Relaxed surfaces of TaAgF6 (P42/mcm)

Miller indices refer to the conventional cell with roughly a = 5.0 Å, c = 9.6 Å. A slab's termination, or an adsorbate's site, needn't be the most stable one. Unless it was free, the lattice is the bulk crystal's, which may come from another functional.

A (102) slab with CO added as an adsorbate (Ag6CF36OTa6), relaxed in r2SCAN with the first 32 atoms held:
50
Lattice="5.0087 0 0 0 13.7205 0 0 0 25.0109" pbc="T T F"
F 0.729 6.295 6.033
F 4.279 13.155 6.033
F 1.31 0.857 7.137
F 3.699 7.717 7.137
F 3.795 4.91 7.235
F 1.214 11.77 7.235
Ta 4.933 6.384 7.713
Ta 0.076 13.244 7.713
Ag 2.557 2.982 7.966
Ag 2.452 9.843 7.966
F 3.903 0.926 8.269
F 1.106 7.786 8.269
F 1.18 5.123 8.44
F 3.829 11.983 8.44
F 4.054 6.391 9.435
F 0.955 13.252 9.435
F 0.934 2.377 9.639
F 4.074 9.237 9.639
F 3.602 3.579 10.258
F 1.407 10.439 10.258
F 4.112 1.072 11.138
F 0.897 7.933 11.138
Ta 0 2.75 11.255
Ag 2.554 6.18 11.255
Ta 0 9.61 11.255
Ag 2.454 13.04 11.255
F 0.897 4.428 11.373
F 4.112 11.288 11.373
F 1.407 1.921 12.253
F 3.602 8.782 12.253
F 4.074 3.123 12.872
F 0.934 9.983 12.872
F 4.208 5.976 13.022
F 0.738 12.79 12.954
F 3.39 0.029 13.685
F 1.509 7.084 13.796
F 1.183 4.465 14.187
F 3.783 11.199 14.201
Ag 2.53 2.373 14.534
Ag 2.506 9.216 14.519
Ta 4.787 12.781 14.618
Ta 0.164 6.008 14.689
F 0.619 0.732 15.017
F 4.224 7.625 15.118
F 1.122 11.681 15.359
F 3.871 4.897 15.475
F 3.87 12.973 16.245
F 1.117 6.19 16.29
C 3.049 2.212 16.543
O 3.387 2.206 17.615
